Relaxed point defects in ErCuSO (R-3m)

Each is one defect in a periodic cell, named by the atoms that it adds and removes. Nearby atoms may have rearranged, and its site needn't be the most stable one. Unless it was free, the lattice is the bulk crystal's, which may come from another functional.

Cu in place of one S atom (Cu15Er14O14S13, charge -3), loosely relaxed in r2SCAN:
56
Lattice="-9.3988 -3.2559 0 -7.5191 6.5117 0 -1.8798 -1.0853 -9.7786" pbc="T T T"
O -9.273 -3.189 -9.031
O -7.516 0.011 -8.96
O -3.904 0.067 -9.024
O -13.176 3.237 -8.962
O -9.404 3.16 -8.961
O -14.995 0.003 -8.933
O -11.274 0.066 -8.936
Er -7.485 -2.166 -8.401
Er -13.146 1.085 -8.36
Er -9.403 1.054 -8.374
Er -5.663 1.119 -8.385
Er -11.285 -2.336 -8.322
Er -16.978 1.17 -8.328
Er -11.202 4.394 -8.332
Cu -9.38 5.439 -6.673
S -13.149 -1.172 -6.479
S -9.424 -1.13 -6.498
S -5.803 -1.057 -6.523
S -14.872 2.158 -6.513
S -11.222 2.163 -6.483
S -7.588 2.241 -6.487
Cu -9.355 -3.439 -5.785
Cu -3.799 -0.293 -5.749
Cu -11.299 0.015 -5.677
Cu -7.628 0.067 -5.681
Cu -5.627 3.229 -5.698
Cu -13.071 3.326 -5.644
Cu -9.455 3.392 -5.525
Cu -9.379 5.472 -4.297
Cu -9.413 -1.166 -4.16
Cu -5.642 -1.028 -4.128
Cu -3.756 2.103 -4.146
Cu -15.036 2.205 -4.146
Cu -11.259 2.187 -4.096
Cu -7.53 2.202 -4.124
S -11.273 0.011 -3.253
S -7.546 0.021 -3.266
S -5.632 3.28 -3.277
S -9.37 -3.25 -3.193
S -3.753 0.013 -3.203
S -13.136 3.289 -3.25
S -9.385 3.264 -3.155
Er -7.518 -2.154 -1.406
Er -13.167 1.118 -1.371
Er -9.4 1.089 -1.35
Er -5.622 1.098 -1.425
Er -1.884 1.094 -1.407
Er -11.241 4.366 -1.384
Er -7.52 4.357 -1.377
O -5.593 -1.046 -0.88
O -7.496 2.131 -0.855
O -3.812 2.235 -0.867
O -9.398 -1.088 -0.818
O -15.027 2.177 -0.837
O -11.289 2.169 -0.839
O -9.371 5.448 -0.833

Cu in place of one S atom (Cu15Er14O14S13, charge -2, atomic moments summing to 0.7 μB), loosely relaxed in r2SCAN:
56
Lattice="-9.3988 -3.2559 0 -7.5191 6.5117 0 -1.8798 -1.0853 -9.7786" pbc="T T T"
O -9.285 -3.182 -9.021
O -3.879 0.08 -9.016
O -13.151 3.245 -8.951
O -9.403 3.159 -8.976
O -15.017 0.013 -8.932
O -11.286 0.037 -8.942
O -7.513 0.003 -8.95
Er -11.277 -2.311 -8.383
Er -7.472 -2.168 -8.393
Er -13.154 1.091 -8.365
Er -9.406 1.051 -8.381
Er -5.664 1.122 -8.383
Er -16.998 1.17 -8.369
Er -11.178 4.414 -8.361
Cu -9.388 5.445 -6.642
S -13.126 -1.157 -6.491
S -9.425 -1.144 -6.506
S -5.704 -1.059 -6.512
S -14.966 2.149 -6.51
S -11.235 2.187 -6.497
S -7.582 2.225 -6.493
Cu -9.38 -3.358 -5.655
Cu -11.278 0.031 -5.681
Cu -7.587 0.032 -5.696
Cu -5.614 3.21 -5.692
Cu -13.125 3.285 -5.668
Cu -3.768 -0.136 -5.647
Cu -9.433 3.34 -5.554
Cu -9.398 5.425 -4.255
Cu -13.15 -1.117 -4.135
Cu -9.411 -1.126 -4.143
Cu -5.653 -1.061 -4.128
Cu -15.027 2.184 -4.134
Cu -11.273 2.184 -4.109
Cu -7.526 2.182 -4.124
S -11.276 0.015 -3.26
S -7.541 0.01 -3.276
S -13.145 3.278 -3.259
S -5.637 3.269 -3.281
S -9.389 -3.261 -3.212
S -3.759 0.011 -3.208
S -9.392 3.255 -3.171
Er -7.506 -2.152 -1.419
Er -13.17 1.115 -1.379
Er -9.398 1.092 -1.374
Er -5.628 1.094 -1.419
Er -1.893 1.094 -1.42
Er -7.52 4.341 -1.403
Er -11.246 4.358 -1.387
O -5.594 -1.055 -0.865
O -3.806 2.226 -0.858
O -9.398 -1.091 -0.84
O -7.5 2.126 -0.85
O -15.038 2.182 -0.839
O -11.289 2.165 -0.831
O -9.368 5.445 -0.83

Cu in place of one S atom (Cu15Er14O14S13, charge -4, atomic moments summing to 0.7 μB), loosely relaxed in r2SCAN:
56
Lattice="-9.3988 -3.2559 0 -7.5191 6.5117 0 -1.8798 -1.0853 -9.7786" pbc="T T T"
O -9.272 -3.18 -9.023
O -7.507 0.001 -8.97
O -3.907 0.079 -9.03
O -9.398 3.119 -8.999
O -13.181 3.233 -8.963
O -15.008 0.006 -8.939
O -11.279 0.066 -8.946
Er -7.48 -2.171 -8.393
Er -9.401 1.039 -8.378
Er -5.662 1.123 -8.375
Er -11.294 -2.351 -8.267
Er -13.157 1.081 -8.342
Er -17.033 1.173 -8.275
Er -11.147 4.409 -8.271
Cu -9.395 5.434 -6.664
S -13.204 -1.085 -6.504
S -9.4 -1.081 -6.513
S -5.756 -1.082 -6.523
S -11.237 2.109 -6.496
S -14.899 2.203 -6.511
S -7.52 2.178 -6.503
Cu -9.389 -3.391 -5.769
Cu -3.772 -0.16 -5.767
Cu -11.307 -0.051 -5.672
Cu -5.656 3.302 -5.672
Cu -7.574 0.039 -5.648
Cu -13.043 3.303 -5.648
Cu -9.43 3.368 -5.606
Cu -9.387 5.489 -4.314
Cu -9.412 -1.168 -4.164
Cu -3.779 2.091 -4.167
Cu -15.05 2.228 -4.152
Cu -5.609 -1.028 -4.141
Cu -11.24 2.175 -4.117
Cu -7.544 2.206 -4.131
S -11.285 -0.003 -3.257
S -7.539 0.01 -3.263
S -13.134 3.284 -3.252
S -5.635 3.283 -3.274
S -9.375 -3.251 -3.185
S -3.755 0.013 -3.188
S -9.391 3.257 -3.172
Er -7.53 -2.16 -1.389
Er -13.177 1.122 -1.363
Er -9.404 1.085 -1.358
Er -5.62 1.087 -1.429
Er -1.882 1.083 -1.395
Er -11.238 4.362 -1.377
Er -7.525 4.354 -1.386
O -5.598 -1.054 -0.879
O -7.493 2.11 -0.866
O -3.815 2.234 -0.868
O -9.403 -1.086 -0.822
O -15.032 2.178 -0.831
O -11.293 2.166 -0.84
O -9.373 5.436 -0.82

Cu in place of one Er atom (Cu15Er13O14S14, charge -2), loosely relaxed in r2SCAN:
56
Lattice="-9.3988 -3.2559 0 -7.5191 6.5117 0 -1.8798 -1.0853 -9.7786" pbc="T T T"
O -9.386 -3.237 -8.978
O -15.042 -0.003 -8.975
O -11.285 -0.013 -8.978
O -7.549 0.011 -8.98
O -3.77 0.307 -9.009
O -13.428 3.09 -9.013
O -9.132 3.118 -9.008
Er -11.293 -2.173 -8.417
Er -7.504 -2.18 -8.423
Er -16.918 1.09 -8.421
Er -13.165 1.088 -8.422
Er -9.41 1.103 -8.421
Er -5.645 1.077 -8.419
S -5.709 -1.056 -6.573
S -11.279 2.097 -6.56
Cu -11.264 4.346 -6.638
S -9.328 5.482 -6.563
S -13.162 -1.057 -6.513
S -9.396 -1.084 -6.535
S -15.061 2.152 -6.507
S -7.496 2.16 -6.521
Cu -9.358 -3.209 -5.609
Cu -11.266 -0.062 -5.622
Cu -7.56 0.021 -5.638
Cu -3.749 0.103 -5.636
Cu -13.236 3.204 -5.628
Cu -9.291 3.229 -5.629
Cu -5.64 3.259 -5.641
Cu -5.632 -1.084 -4.22
Cu -11.256 2.145 -4.218
Cu -9.392 5.437 -4.209
Cu -13.188 -1.066 -4.114
Cu -9.397 -1.082 -4.128
Cu -15.05 2.181 -4.111
Cu -7.506 2.163 -4.121
S -9.402 -3.248 -3.258
S -11.289 -0.019 -3.26
S -7.519 -0.001 -3.294
S -3.772 0.006 -3.289
S -13.126 3.263 -3.284
S -9.406 3.257 -3.288
S -5.66 3.279 -3.259
Er -7.498 -2.157 -1.439
Er -13.162 1.093 -1.432
Er -9.406 1.063 -1.439
Er -5.661 1.107 -1.438
Er -1.888 1.042 -1.334
Er -11.257 4.363 -1.337
Er -7.557 4.365 -1.331
O -9.409 5.419 -0.958
O -9.347 -1.092 -0.889
O -5.667 -1.026 -0.898
O -11.26 2.113 -0.894
O -7.56 2.126 -0.893
O -15.002 2.222 -0.886
O -3.82 2.182 -0.885
